Relaxed surfaces of Cu2CdGeTe2Se2 (C2)

Miller indices refer to the conventional cell with roughly a = 13.0 Å, b = 6.0 Å, c = 6.0 Å, beta = 116.8°. A slab's termination, or an adsorbate's site, needn't be the most stable one. Unless it was free, the lattice is the bulk crystal's, which may come from another functional.

A (100) slab with N added as an adsorbate (2 Cd, 4 Cu, 2 Ge, 1 N, 4 Se and 4 Te atoms, net moment 1 μB), relaxed in RPBE with the first 11 atoms held:
17
Lattice="6.1174 0 0 0 6.1326 0 0 0 26.212" pbc="T T F"
Cu 0.134 0.108 7.117
Te 4.368 4.681 7.162
Se 1.852 1.581 7.383
Cd 6.084 3.012 8.826
Ge 3.058 0.095 8.937
Se 4.5 1.418 10.472
Te 1.606 4.68 10.573
Cu 3.172 2.998 11.838
Cu 5.909 6.065 11.874
Te 1.358 1.614 13.139
Se 4.581 4.485 13.24
N 1.03 2.501 14.933
Cd 2.964 6.064 14.932
Ge 5.662 3.556 15.268
Cu 2.233 3.303 16.289
Se 0.822 5.153 16.606
Te 4.219 1.897 16.774

A (100) slab with N added as an adsorbate (2 Cd, 4 Cu, 2 Ge, 1 N, 4 Se and 4 Te atoms, net moment 1 μB), relaxed in RPBE with the first 11 atoms held:
17
Lattice="6.1174 0 0 0 6.1326 0 0 0 26.212" pbc="T T F"
Cu 0.134 0.108 7.117
Te 4.368 4.681 7.162
Se 1.852 1.581 7.383
Cd 6.084 3.012 8.826
Ge 3.058 0.095 8.937
Se 4.5 1.418 10.472
Te 1.606 4.68 10.573
Cu 3.172 2.998 11.838
Cu 5.909 6.065 11.874
Te 1.358 1.614 13.139
Se 4.581 4.485 13.24
Cd 3.039 0.04 14.931
N 4.991 3.848 14.945
Ge 0.369 2.787 15.322
Cu 3.682 3.143 16.226
Se 1.73 4.321 16.634
Te 5.06 1.114 16.841

A (100) slab with N added as an adsorbate (2 Cd, 4 Cu, 2 Ge, 1 N, 4 Se and 4 Te atoms, net moment 0.8 μB), relaxed in RPBE with the first 11 atoms held:
17
Lattice="6.1174 0 0 0 6.1326 0 0 0 26.212" pbc="T T F"
Cu 0.134 0.108 7.117
Te 4.368 4.681 7.162
Se 1.852 1.581 7.383
Cd 6.084 3.012 8.826
Ge 3.058 0.095 8.937
Se 4.5 1.418 10.472
Te 1.606 4.68 10.573
Cu 3.172 2.998 11.838
Cu 5.909 6.065 11.874
Te 1.358 1.614 13.139
Se 4.581 4.485 13.24
Ge 6.038 3.156 14.802
Cd 2.942 5.956 14.851
Se 1.181 4.529 16.369
N 3.346 0.98 16.711
Cu 2.362 2.563 16.676
Te 5.031 1.982 17.038

A (100) slab with N added as an adsorbate (2 Cd, 4 Cu, 2 Ge, 1 N, 4 Se and 4 Te atoms, net moment 1 μB), relaxed in RPBE with the first 11 atoms held:
17
Lattice="6.1174 0 0 0 6.1326 0 0 0 26.212" pbc="T T F"
Cu 0.134 0.108 7.117
Te 4.368 4.681 7.162
Se 1.852 1.581 7.383
Cd 6.084 3.012 8.826
Ge 3.058 0.095 8.937
Se 4.5 1.418 10.472
Te 1.606 4.68 10.573
Cu 3.172 2.998 11.838
Cu 5.909 6.065 11.874
Te 1.358 1.614 13.139
Se 4.581 4.485 13.24
Ge 5.925 3.08 14.814
Cd 2.909 5.961 14.804
Se 0.957 4.743 16.257
Te 4.766 1.288 16.71
Cu 2.307 3.247 17.304
N 3.316 1.885 17.882

A (100) slab (2 Cd, 4 Cu, 2 Ge, 4 Se and 4 Te atoms), relaxed in RPBE with the first 11 atoms held:
16
Lattice="6.1174 0 0 0 6.1326 0 0 0 26.212" pbc="T T F"
Cu 0.134 0.108 7.117
Te 4.368 4.681 7.162
Se 1.852 1.581 7.383
Cd 6.084 3.012 8.826
Ge 3.058 0.095 8.937
Se 4.5 1.418 10.472
Te 1.606 4.68 10.573
Cu 3.172 2.998 11.838
Cu 5.909 6.065 11.874
Te 1.358 1.614 13.139
Se 4.581 4.485 13.24
Ge 6.035 3.171 14.769
Cd 3.018 6.092 14.893
Se 1.113 4.664 16.32
Te 4.72 1.639 16.554
Cu 2.835 3.198 16.591

A (11-2) slab (4 Cd, 8 Cu, 4 Ge, 8 Se and 8 Te atoms), relaxed in r2SCAN+rVV10 with the first 12 atoms held:
32
Lattice="7.0743 0 0 0.3535 11.0414 0 0 0 24.3953" pbc="T T F"
Te 1.046 3.113 10.315
Cd 3.7 3.996 10.613
Se 2.767 10.224 10.845
Cu 5.02 11.011 11.148
Se 3.73 6.433 11.685
Ge 6.068 6.973 12.009
Te 4.933 2.193 12.386
Cu 0.185 3.205 12.722
Te 5.969 9.42 12.913
Cd 1.549 10.303 13.211
Se 0.262 5.49 13.443
Cu 2.515 6.277 13.746
Te 2.514 0.33 7.208
Te 3.217 8.528 7.44
Cu 4.369 1.735 8.132
Se 4.457 4.042 8.1
Cd 5.581 8.676 8.793
Se 5.898 0.169 9.068
Cu 6.441 4.541 9.12
Ge 1.159 0.658 9.453
Te 0.327 6.842 9.738
Cu 2.776 7.975 9.963
Se 1.239 1.723 14.273
Ge 3.618 2.247 14.648
Te 2.7 8.509 15.051
Cu 5.129 9.57 15.394
Cd 5.728 5.999 15.452
Te 3.319 4.653 15.63
Cu 6.777 0.695 15.714
Se 4.546 0.784 16.269
Ge 0.748 9.598 16.514
Se 6.106 8.037 17.022

A (210) slab (5 Cd, 10 Cu, 5 Ge, 10 Se and 10 Te atoms), relaxed in r2SCAN+rVV10 with the first 8 atoms held:
40
Lattice="5.9426 0 0 0.1864 16.534 0 0 0 22.9727" pbc="T T F"
Se 1.594 6.375 11.321
Cu 3.082 0.139 11.426
Cu 2.86 8.408 11.423
Cd 3.065 12.503 11.388
Te 1.49 14.834 11.403
Ge 2.971 4.395 11.542
Se 1.471 10.371 11.463
Te 1.574 2.193 11.652
Se 1.188 5.975 6.983
Se 1.577 2.083 7.213
Te 1.645 14.524 7.16
Te 1.389 10.549 7.28
Cd 2.46 7.999 7.835
Cu 2.34 4.184 7.861
Ge 2.552 0.111 7.972
Cu 2.802 12.481 8.018
Cu 0.427 6.273 9.198
Cu 6.09 14.583 9.245
Te 4.365 4.55 9.328
Se 4.708 12.607 9.317
Cd 5.895 2.243 9.366
Se 4.592 16.498 9.413
Ge 5.957 10.53 9.467
Te 4.673 8.256 9.551
Se 4.54 0.306 13.372
Se 4.316 4.142 13.531
Cd 5.879 6.257 13.458
Te 4.409 8.779 13.458
Ge 5.986 14.79 13.593
Cu 0.034 2.275 13.738
Cu 0.483 10.526 13.687
Te 4.677 12.528 13.709
Ge 2.265 8.875 14.861
Cd 2.409 0.564 14.953
Cu 2.498 4.524 14.989
Cu 2.534 12.746 14.969
Se 1.423 14.757 15.507
Te 1.435 6.621 15.816
Se 1.501 10.84 15.833
Te 1.117 2.699 16.007

A (22-1) slab (4 Cd, 8 Cu, 4 Ge, 8 Se and 8 Te atoms), relaxed in r2SCAN+rVV10 with the first 13 atoms held:
32
Lattice="7.0743 0 0 0.2662 11.0824 0 0 0 24.208" pbc="T T F"
Cu 2.337 0.169 10.347
Te 0.277 10.296 10.82
Cd 1.195 4.021 10.879
Te 5.615 3.183 11.288
Cu 7.084 7.845 11.503
Se 4.832 7.073 11.841
Ge 5.715 0.808 12.367
Se 3.376 0.197 12.516
Cu 4.754 4.941 12.936
Te 2.428 3.985 13.408
Cd 3.613 8.793 13.468
Te 0.959 7.955 13.877
Cu 2.161 1.535 14.092
Se 5.848 1.801 7.186
Ge 0.579 3.241 7.784
Te 4.644 5.556 7.929
Cu 7.055 5.424 8.453
Te 3.284 9.475 8.564
Cu 4.666 3.145 8.845
Cd 5.602 10.934 8.793
Se 2.343 2.264 9.178
Ge 3.667 7.15 9.712
Se 1.299 6.551 9.997
Se 6.905 0.929 14.441
Cu 6.699 9.765 14.941
Ge 1.065 5.593 15.047
Se 5.701 5.089 15.175
Cd 4.914 2.518 15.477
Cu 4.063 6.566 16.052
Te 4.63 9.184 16.123
Te 3.047 0.707 16.46
Se 2.184 5.626 17.045

A (011) slab (6 Cd, 12 Cu, 6 Ge, 12 Se and 12 Te atoms), relaxed in r2SCAN+rVV10 with the first 18 atoms held:
48
Lattice="8.4117 0 0 -4.0665 12.1738 0 0 0 25.9251" pbc="T T F"
Te 2.133 2.41 10.808
Cd -1.924 10.08 11.153
Ge 2.124 10.027 11.301
Se 0.251 11.497 11.742
Te 4.18 11.568 11.766
Cu 4.199 6.711 12.075
Cu 0.216 6.633 12.284
Se 2.197 7.955 12.554
Te -2.007 7.793 12.79
Cd 6.414 3.289 13.135
Ge 2.051 3.236 13.283
Se 0.178 4.707 13.724
Te 4.106 4.777 13.747
Cu 0.059 12.094 14.056
Cu -3.924 12.016 14.265
Se 2.124 1.165 14.535
Te 6.331 1.002 14.772
Cd 2.274 8.672 15.117
Ge -2.21 11.712 6.971
Te 3.862 1.218 7.702
Se 0.141 1.132 7.777
Cd 2.21 12.142 8.06
Se -2.111 9.686 8.534
Te 2.158 9.408 8.746
Ge 6.219 4.487 8.839
Cu -0.173 8.471 8.817
Cu 4.448 8.334 8.906
Cd 2.233 4.98 9.795
Te -0.216 6.162 9.758
Se 4.506 6.162 9.752
Cu -0.15 1.39 10.127
Cu 4.368 1.235 10.227
Se 6.273 2.68 10.574
Ge -2.089 8.498 15.324
Se 4.462 10.06 15.634
Te -0.047 10.138 15.673
Cu 0.018 5.334 16.067
Cu 4.427 5.225 16.258
Se -1.999 6.529 16.624
Te 2.226 6.416 16.719
Cd 2.182 1.782 17.228
Ge 6.296 1.946 17.218
Cu 4.297 11.232 17.645
Se 4.385 3.27 17.665
Te -0.074 3.424 17.804
Cu 0.181 11.333 17.857
Se 2.277 12.073 18.463
Te -2.019 11.65 18.85

A (011) slab (6 Cd, 12 Cu, 6 Ge, 12 Se and 12 Te atoms), relaxed in r2SCAN+rVV10 with the first 19 atoms held:
48
Lattice="8.4117 0 0 -4.0665 12.1738 0 0 0 25.961" pbc="T T F"
Se 0.251 11.497 10.821
Te 4.18 11.568 10.844
Cu 4.199 6.711 11.153
Cu 0.216 6.633 11.362
Se 2.197 7.955 11.632
Te -2.007 7.793 11.869
Cd 6.414 3.289 12.214
Ge 2.051 3.236 12.362
Se 0.178 4.707 12.803
Te 4.106 4.777 12.826
Cu 0.059 12.094 13.135
Cu -3.924 12.016 13.344
Se 2.124 1.165 13.614
Te 6.331 1.002 13.85
Cd 2.274 8.672 14.195
Ge -2.089 8.62 14.343
Se 4.449 10.09 14.784
Te -0.034 10.16 14.808
Cu -0.014 5.303 15.117
Se -2.108 9.79 7.481
Ge 6.207 4.671 7.831
Te 2.136 9.551 7.784
Cu 4.445 8.488 7.94
Cu -0.215 8.565 7.89
Te -0.196 6.244 8.824
Se 4.523 6.3 8.802
Cd 2.27 5.12 8.991
Se 6.235 2.838 9.573
Cu -0.242 1.629 9.792
Te 2.117 2.472 9.815
Cu 4.421 1.44 9.904
Cd -1.931 10.044 10.057
Ge 2.13 10.036 10.312
Cu 4.377 5.118 15.379
Se -2.042 6.531 15.59
Te 2.2 6.413 15.863
Cd 2.133 1.812 16.278
Ge 6.249 1.861 16.323
Se 4.362 3.225 16.818
Te -0.148 3.407 16.875
Cu 4.275 10.88 17.081
Cu 0.225 10.825 17.28
Se 2.245 12.063 17.667
Cd -1.911 7.969 17.779
Te -1.99 11.833 18.09
Ge 2.148 7.534 18.223
Se 0.299 8.898 18.784
Te 4.173 8.989 18.888

A (011) slab (6 Cd, 12 Cu, 6 Ge, 12 Se and 12 Te atoms), relaxed in r2SCAN+rVV10 with the first 19 atoms held:
48
Lattice="8.4117 0 0 -4.0665 12.1738 0 0 0 25.961" pbc="T T F"
Se 0.251 11.497 10.821
Te 4.18 11.568 10.844
Cu 4.199 6.711 11.153
Cu 0.216 6.633 11.362
Se 2.197 7.955 11.632
Te -2.007 7.793 11.869
Cd 6.414 3.289 12.214
Ge 2.051 3.236 12.362
Se 0.178 4.707 12.803
Te 4.106 4.777 12.826
Cu 0.059 12.094 13.135
Cu -3.924 12.016 13.344
Se 2.124 1.165 13.614
Te 6.331 1.002 13.85
Cd 2.274 8.672 14.195
Ge -2.089 8.62 14.343
Se 4.449 10.09 14.784
Te -0.034 10.16 14.808
Cu -0.014 5.303 15.117
Se -2.119 9.677 7.47
Ge 6.21 4.68 7.828
Te 2.136 9.558 7.802
Cu -0.172 8.57 7.89
Cu 4.393 8.463 7.956
Te -0.188 6.245 8.823
Se 4.511 6.28 8.807
Cd 2.262 5.097 8.966
Se 6.239 2.849 9.574
Cu -0.245 1.629 9.796
Te 2.118 2.461 9.816
Cu 4.431 1.442 9.91
Cd -1.934 10.038 10.033
Ge 2.129 10.039 10.324
Cu 4.372 5.12 15.378
Se -2.044 6.527 15.587
Te 2.198 6.411 15.861
Cd 2.132 1.815 16.278
Ge 6.244 1.864 16.323
Se 4.359 3.229 16.818
Te -0.149 3.407 16.874
Cu 4.264 10.878 17.075
Cu 0.216 10.827 17.28
Se 2.238 12.055 17.644
Cd -1.91 7.96 17.781
Te -1.996 11.815 18.064
Ge 2.15 7.52 18.23
Se 0.302 8.89 18.779
Te 4.172 8.987 18.881

A (51-3) slab (6 Cd, 12 Cu, 6 Ge, 12 Se and 12 Te atoms), relaxed in r2SCAN+rVV10 with the first 20 atoms held:
48
Lattice="7.1521 0 0 -2.8274 15.9595 0 0 0 24.9205" pbc="T T F"
Cu -0.182 8.794 10.619
Cd 0.988 12.721 10.746
Ge 5.885 4.932 10.812
Cu 4.94 0.779 10.904
Se 0.042 -0.001 11.148
Te 1.249 4.295 11.093
Se 3.517 12.05 11.236
Te 2.148 8.088 11.407
Cu 4.493 13.907 12.397
Cd 1.337 1.874 12.523
Ge 3.407 10.045 12.59
Cu 2.463 5.892 12.681
Se 4.716 5.112 12.926
Te -1.229 9.408 12.871
Se 3.867 1.203 13.014
Te -0.33 13.201 13.185
Cu 4.843 3.06 14.175
Cd -1.14 6.987 14.301
Ge 0.929 15.158 14.368
Cu -0.015 11.005 14.459
Se 1.86 5.506 7.245
Se 1.582 1.646 7.645
Te 3.161 9.956 7.553
Te 4.186 13.9 7.83
Cd -0.083 3.633 7.944
Ge 0.645 9.355 7.888
Cu 0.299 6.952 8.132
Cd 3.115 7.387 8.747
Cu 2.422 3.678 8.839
Cu 4.41 11.686 9.021
Ge -1.544 15.663 9.041
Te 1.034 15.075 9.234
Te 4.783 3.012 9.449
Se -0.445 10.886 9.389
Se 5.676 6.997 9.609
Se 1.321 6.29 14.693
Se 2.286 10.131 14.743
Te 3.434 14.408 14.707
Te 0.076 2.479 14.987
Cu 2.862 7.919 15.415
Cu 0.716 0.162 15.597
Cd 4.11 11.832 15.699
Te 3.86 3.989 16.42
Ge 1.214 4.516 16.395
Cu -0.478 13.129 16.425
Se -0.082 15.391 16.495
Te 4.594 6.704 16.738
Se -0.903 10.937 16.738

A (30-1) slab (5 Cd, 10 Cu, 5 Ge, 10 Se and 10 Te atoms), relaxed in r2SCAN+rVV10:
40
Lattice="5.9534 0 0 0 16.6532 0 0 0 22.973" pbc="T T F"
Se 4.275 8.488 7.04
Te 4.764 12.321 7.089
Te 4.536 16.581 7.257
Se 4.381 4.008 7.493
Cd 5.439 6.416 7.914
Cu 5.58 2.072 8.005
Cu 5.583 10.12 8.011
Ge 5.764 14.499 7.952
Cu 3.317 8.265 9.186
Te 1.719 1.81 9.289
Cd 2.976 12.177 9.299
Se 1.52 9.984 9.426
Cu 3.196 16.371 9.447
Ge 3.117 4.012 9.494
Se 1.584 14.533 9.489
Te 1.743 6.217 9.597
Te 4.634 8.106 11.382
Cu 0.114 14.388 11.414
Cd 5.903 1.865 11.486
Se 4.502 4.13 11.51
Ge 0.261 10.192 11.486
Se 4.502 16.254 11.463
Cu 0.114 5.995 11.559
Te 4.634 12.278 11.591
Te 1.743 14.166 13.376
Cu 3.196 4.012 13.526
Se 1.584 5.85 13.484
Se 1.52 10.4 13.547
Ge 3.117 16.371 13.479
Te 1.719 1.92 13.684
Cd 2.976 8.206 13.674
Cu 3.317 12.118 13.787
Cu 5.58 1.658 14.968
Ge 5.764 5.884 15.021
Cu 5.583 10.264 14.962
Cd 5.439 13.967 15.059
Se 4.381 16.375 15.48
Te 4.536 3.802 15.716
Te 4.764 8.063 15.884
Se 4.275 11.895 15.933

A (312) slab (6 Cd, 12 Cu, 6 Ge, 12 Se and 12 Te atoms), relaxed in r2SCAN+rVV10 with the first 19 atoms held:
48
Lattice="10.9346 0 0 -2.8996 10.6077 0 0 0 24.7166" pbc="T T F"
Te -1.47 6.815 10.529
Se 5.819 8.172 10.72
Ge 4.25 10.017 10.689
Cu 3.46 0.844 11.168
Se 1.988 9.531 11.406
Cd -0.517 2.189 11.499
Te -1.763 10.531 11.712
Cu 6.411 3.438 11.86
Te 7.844 1.36 12.278
Ge 2.629 4.562 12.439
Se 4.199 2.717 12.469
Cu -1.06 5.997 12.918
Se 0.368 4.076 13.156
Cd 5.897 7.342 13.248
Te 7.55 5.076 13.461
Cu 1.891 8.591 13.609
Te 3.324 6.513 14.028
Se -0.322 7.87 14.219
Ge -1.891 9.715 14.188
Se 0.827 8.477 7.178
Se 7.974 9.655 7.741
Ge -0.689 10.003 7.844
Te 4.295 10.543 8.139
Cu 9.544 0.849 8.35
Ge 8.74 5.139 8.51
Te 3.002 1.685 8.694
Cd 5.777 2.157 8.828
Se 10.058 3.032 8.99
Cu 1.352 3.492 9.112
Se 6.586 4.434 9.661
Cd 1.028 7.715 9.718
Te 2.668 5.428 9.928
Cu 5.053 6.136 9.967
Cu 8.068 8.907 10.035
Se 6.7 9.364 14.748
Cu 7.918 0.658 14.755
Cd 4.259 1.597 14.982
Cu 0.247 3.155 15.44
Te 2.978 9.996 15.446
Te 1.632 0.976 15.85
Ge 7.34 4.113 15.901
Cu 3.519 4.91 15.937
Se 8.962 2.371 15.992
Cu 7.197 7.741 16.224
Cd -0.482 6.216 16.289
Se 5.174 3.475 16.662
Te 1.419 4.545 17.25
Te 8.001 5.965 17.64

A (021) slab (8 Cd, 16 Cu, 8 Ge, 16 Se and 16 Te atoms), relaxed in r2SCAN+rVV10 with the first 24 atoms held:
64
Lattice="10.9346 0 0 0.547 14.2938 0 0 0 24.7668" pbc="T T F"
Se 4.888 3.682 10.631
Se 5.162 10.829 10.631
Cd 4.003 1.185 10.891
Cd 4.276 8.332 10.891
Se 8.719 2.256 11.162
Se 8.992 9.403 11.162
Cu 7.981 0.029 11.655
Cu 8.254 7.176 11.655
Te 1.43 1.195 12.029
Te 1.703 8.342 12.029
Ge 1.009 5.851 12.383
Ge 1.282 12.998 12.383
Te 5.93 6.95 12.7
Te 6.203 14.097 12.7
Cu 4.79 4.663 12.816
Cu 5.064 11.81 12.816
Se 9.682 6.047 13.227
Se 9.955 13.194 13.227
Cd 8.797 3.55 13.488
Cd 9.07 10.697 13.488
Se 2.578 4.621 13.759
Se 2.851 11.768 13.759
Cu 1.84 2.394 14.252
Cu 2.113 9.541 14.252
Te 7.089 2.411 7.422
Te 7.826 9.374 7.541
Se 10.79 1.527 7.803
Se 10.468 8.889 7.794
Ge 2.157 2.054 8.171
Cu 5.648 0.663 8.334
Cu 6.312 7.604 8.36
Se 4.021 7.395 8.464
Se 4.019 14.249 8.493
Cd 10.508 6.639 9.044
Cd 10.626 13.673 8.996
Te 7.906 13.262 9.317
Te 7.847 5.924 9.449
Cu 3.712 5.39 9.545
Ge 7.148 3.433 9.716
Cu 3.655 12.28 9.652
Ge 7.472 10.709 9.822
Te 1.243 4.676 10.049
Cu 10.972 2.289 10.093
Cu 11.113 9.281 10.097
Te 1.269 11.683 10.094
Te 6.463 10.593 14.531
Te 6.148 3.498 14.592
Ge 5.499 0.978 15.044
Ge 5.779 8.1 15.024
Te 10.448 2.169 15.382
Cu 9.816 14.065 15.501
Cu 9.391 6.54 15.563
Te 10.823 9.832 15.571
Cd 2.257 6.28 15.755
Cd 2.359 13.429 15.788
Se 3.259 1.292 15.902
Se 3.584 8.493 15.889
Cu 7.18 12.34 16.026
Cu 7.284 4.952 16.238
Se 7.112 0.155 16.595
Se 7.35 7.228 16.593
Ge 9.38 4.056 16.888
Te 11.055 12.293 16.951
Te 11.064 5.973 17.456

A (10-1) slab (8 Cd, 16 Cu, 8 Ge, 16 Se and 16 Te atoms), relaxed in r2SCAN+rVV10:
64
Lattice="11.4734 0 0 0 11.9067 0 0 0 26.2636" pbc="T T F"
Ge 6.725 3.851 7.874
Se 7.485 7.468 8.313
Se 6.888 1.505 8.382
Te 4.242 4.5 8.433
Cu 8.501 5.386 8.438
Te 3.457 10.8 8.429
Se 10.361 10.913 8.442
Te 1.251 7.317 8.604
Te 1.916 1.226 8.787
Se 10.365 4.089 8.788
Cd 10.095 8.309 8.773
Cu 8.884 0.666 9.068
Cu 8.457 2.991 9.885
Cd 5.685 6.28 10.041
Cu 2.522 9.01 10.081
Cd 5.447 11.865 10.07
Cu 3.154 2.954 10.181
Ge 0.093 5.621 10.175
Ge 0.153 11.816 10.243
Cu 8.049 8.205 10.462
Te 9.788 1.317 11.53
Se 1.71 4.429 11.508
Se 3.991 7.605 11.616
Te 7.209 4.365 11.656
Te 10.001 7.164 11.72
Te 7.161 10.255 11.666
Se 1.454 10.416 11.692
Se 4.222 1.562 11.83
Cd 11.423 3.146 12.964
Cu 2.867 5.938 12.979
Cu 2.872 11.867 12.983
Ge 5.518 8.789 13.084
Ge 5.762 2.836 13.18
Cu 8.408 5.914 13.281
Cd 11.33 9.1 13.299
Cu 8.414 11.891 13.284
Se 7.058 7.515 14.433
Te 1.279 1.211 14.544
Se 7.29 1.652 14.648
Te 4.12 4.302 14.598
Se 9.826 4.462 14.572
Te 4.071 10.318 14.608
Te 1.492 7.27 14.734
Se 9.57 10.382 14.756
Cu 3.232 2.251 15.802
Ge 11.127 5.863 16.02
Cu 8.127 8.908 16.083
Ge 11.188 11.574 16.089
Cd 5.595 0.327 16.223
Cu 8.758 3.056 16.183
Cd 5.833 5.912 16.194
Cu 2.824 8.945 16.379
Cu 2.396 6.62 17.195
Cd 1.185 2.355 17.491
Te 9.365 7.179 17.477
Se 0.915 10.042 17.476
Te 10.029 1.363 17.659
Te 7.823 4.847 17.835
Se 0.92 4.96 17.822
Te 7.038 10.454 17.831
Cu 2.779 11.34 17.826
Se 4.392 7.458 17.882
Se 3.795 1.515 17.951
Ge 4.555 9.804 18.39

A (51-2) slab (5 Cd, 10 Cu, 5 Ge, 10 Se and 10 Te atoms), relaxed in r2SCAN+rVV10 with the first 16 atoms held:
40
Lattice="7.1521 0 0 2.4093 13.0874 0 0 0 25.0322" pbc="T T F"
Cu 7.35 9.404 10.618
Te 6.136 11.655 10.7
Te 7.104 0.531 10.877
Ge 3.62 11.379 11.338
Se 3.798 2.699 11.526
Cu 4.774 0.548 11.935
Se 7.126 4.851 12.077
Cd 1.269 2.54 12.341
Cu 4.872 4.444 12.786
Te 3.658 6.695 12.868
Te 7.035 8.658 13.045
Ge 8.294 6.418 13.506
Se 3.73 10.827 13.694
Cu 4.706 8.675 14.103
Se 7.057 12.978 14.245
Cd 8.352 10.667 14.509
Se 8.813 12.859 6.854
Se 2.508 1.805 7.817
Cd 6.667 13.005 8.234
Cu 7.356 1.321 8.414
Te 6.18 3.639 8.414
Cu 2.133 11.315 8.406
Te 2.414 5.569 8.666
Ge 3.693 3.368 9.173
Se 6.445 7.742 9.172
Cu 7.215 5.589 9.741
Se 2.502 9.715 9.993
Cd 4.068 7.348 10.061
Te 1.052 1.653 15.04
Cu 4.836 12.538 15.077
Te 4.61 3.497 15.221
Cu 2.156 3.788 15.639
Se 1.292 5.964 15.943
Cd 5.844 5.762 15.993
Ge 5.717 1.161 16.108
Se 4.516 7.946 16.46
Cu 2.163 8.086 16.545
Ge 5.839 9.828 17.124
Te 8.528 10.301 17.328
Te 4.211 11.709 17.462

A (51-2) slab (5 Cd, 10 Cu, 5 Ge, 10 Se and 10 Te atoms), relaxed in r2SCAN+rVV10 with the first 16 atoms held:
40
Lattice="7.1521 0 0 2.4093 13.0874 0 0 0 25.0322" pbc="T T F"
Cu 7.35 9.404 10.618
Te 6.136 11.655 10.7
Te 7.104 0.531 10.877
Ge 3.62 11.379 11.338
Se 3.798 2.699 11.526
Cu 4.774 0.548 11.935
Se 7.126 4.851 12.077
Cd 1.269 2.54 12.341
Cu 4.872 4.444 12.786
Te 3.658 6.695 12.868
Te 7.035 8.658 13.045
Ge 8.294 6.418 13.506
Se 3.73 10.827 13.694
Cu 4.706 8.675 14.103
Se 7.057 12.978 14.245
Cd 8.352 10.667 14.509
Se 8.816 12.794 6.841
Se 2.496 1.763 7.824
Cd 6.673 12.977 8.214
Cu 7.328 1.272 8.407
Te 6.168 3.595 8.426
Cu 2.138 11.266 8.401
Te 2.405 5.546 8.656
Ge 3.676 3.339 9.166
Se 6.449 7.729 9.197
Cu 7.196 5.558 9.734
Se 2.507 9.698 10.012
Cd 4.062 7.318 10.055
Te 1.076 1.608 15.026
Te 4.6 3.513 15.223
Cu 4.869 12.411 15.195
Cu 2.13 3.784 15.611
Cd 5.768 5.856 15.9
Se 1.238 5.965 15.924
Ge 5.741 1.177 16.095
Se 4.447 7.986 16.514
Cu 2.097 8.103 16.537
Ge 5.749 10.046 16.483
Te 8.579 10.365 17.299
Te 4.068 11.669 17.577

A (221) slab (5 Cd, 10 Cu, 5 Ge, 10 Se and 10 Te atoms), relaxed in r2SCAN+rVV10 with the first 15 atoms held:
40
Lattice="7.0743 0 0 2.3303 13.087 0 0 0 25.6547" pbc="T T F"
Cu 7.155 1.238 10.844
Te 6.294 3.616 11.227
Ge 6.107 12.336 11.574
Te 2.407 1.449 11.889
Cu 2.587 10.527 12.054
Se 8.446 12.592 12.149
Cd 6.058 8.394 12.506
Se 4.839 10.732 12.872
Cu 2.499 6.204 13.036
Te 1.638 8.582 13.419
Ge 6.195 4.216 13.766
Te 4.825 6.415 14.081
Cu 2.674 2.407 14.246
Se 1.459 4.472 14.341
Cd 6.145 0.273 14.698
Se 3.18 3.009 7.809
Ge 0.891 3.549 8.292
Se 6.816 1.317 8.384
Cu 4.448 1.157 8.488
Ge 3.722 7.253 8.901
Te 6.107 11.82 8.999
Cd 3.321 12.198 9.137
Cu 7.013 9.452 9.412
Te 2.423 9.619 9.611
Cu 7.42 5.409 9.833
Se 6.001 7.441 9.962
Cd 3.631 3.534 10.376
Se 2.514 5.914 10.668
Se 4.904 2.606 14.972
Cu 5.133 10.741 15.219
Te 1.598 0.792 15.939
Ge 8.622 9.18 15.968
Cu 5.091 7.464 16.424
Te 7.282 11.396 16.376
Se 3.827 9.466 16.668
Cu 5.607 3.586 17.043
Cd 1.499 5.138 16.976
Se 7.393 7.552 17.203
Te 4.205 5.468 17.736
Te 0.598 2.542 17.915

A (021) slab (4 Cd, 8 Cu, 4 Ge, 8 Se and 8 Te atoms), relaxed in r2SCAN+rVV10 with the first 12 atoms held:
32
Lattice="7.1521 0 0 -0.4182 10.9266 0 0 0 24.4126" pbc="T T F"
Cu 4.438 10.835 10.22
Se 3.285 4.744 10.631
Cd 5.815 3.955 10.891
Se 4.564 8.626 11.162
Cu 6.818 7.974 11.655
Te 5.904 1.383 12.029
Ge 1.267 0.784 12.383
Te -0.02 5.66 12.7
Cu 2.31 4.609 12.816
Se 0.739 9.443 13.227
Cd 3.269 8.655 13.488
Se 2.436 2.399 13.759
Te 4.445 6.987 7.411
Se 5.101 10.782 7.846
Ge 5.007 2.167 8.161
Cu 6.273 5.647 8.337
Se -0.081 3.496 8.489
Cd 0.079 9.998 9.019
Te 0.772 7.362 9.361
Cu 1.971 3.177 9.552
Ge 3.377 7.028 9.686
Te 2.443 0.773 10.076
Cu 4.696 1.622 14.307
Te 3.505 6.022 14.526
Ge 6.01 5.387 15.059
Cu 0.443 8.953 15.55
Te 4.143 10.37 15.616
Cd 0.804 1.794 15.78
Se 5.744 3.148 15.916
Cu 1.739 6.677 16.033
Se 6.758 7.035 16.644
Te 1.704 10.603 17.017

A (421) slab (6 Cd, 12 Cu, 6 Ge, 12 Se and 12 Te atoms), relaxed in r2SCAN+rVV10 with the first 19 atoms held:
48
Lattice="10.9346 0 0 -2.9678 10.641 0 0 0 24.6077" pbc="T T F"
Se 5.936 4.935 10.442
Se 3.626 8.193 10.678
Ge 1.364 9.059 10.687
Cu 1.88 1.89 10.978
Te 4.205 0.918 11.426
Cd -0.283 5.432 11.428
Te 2.29 4.319 11.666
Cu -2.417 8.895 11.94
Se -0.205 7.984 12.186
Se 0.453 0.6 12.422
Ge 9.126 1.466 12.431
Cu 6.674 4.938 12.722
Te 8.998 3.967 13.17
Cd 4.511 8.481 13.172
Te 7.084 7.368 13.41
Cu 5.344 1.302 13.684
Se 7.557 0.391 13.93
Se 5.247 3.648 14.166
Ge 2.985 4.515 14.175
Se 4.869 2.052 7.189
Te 2.835 5.642 7.685
Ge 3.005 3.156 7.783
Te 0.926 8.96 8.115
Cu 0.574 6.48 8.287
Ge 7.233 5.867 8.5
Se 1.144 1.944 8.632
Cd -1.542 9.958 8.684
Se -1.273 5.264 8.962
Cu 10.077 3.014 9.078
Te 7.411 8.364 9.627
Cd 5.786 2.439 9.664
Cu 5.262 9.553 9.843
Te 8.381 1.368 9.88
Cu 3.723 5.817 10.126
Cu 0.37 8.23 14.529
Te 2.762 7.049 14.861
Cd 1.495 0.892 14.964
Te 1.071 10.492 15.348
Cu -0.846 4.319 15.519
Se 1.463 3.483 15.649
Cu 8.933 0.755 15.783
Se -0.831 6.706 15.892
Ge 7.928 7.655 15.884
Cd 6.815 4.151 16.247
Cu 4.668 6.885 16.327
Te 7.826 10.096 16.801
Te 8.938 2.8 17.237
Se 6.551 6.483 17.476
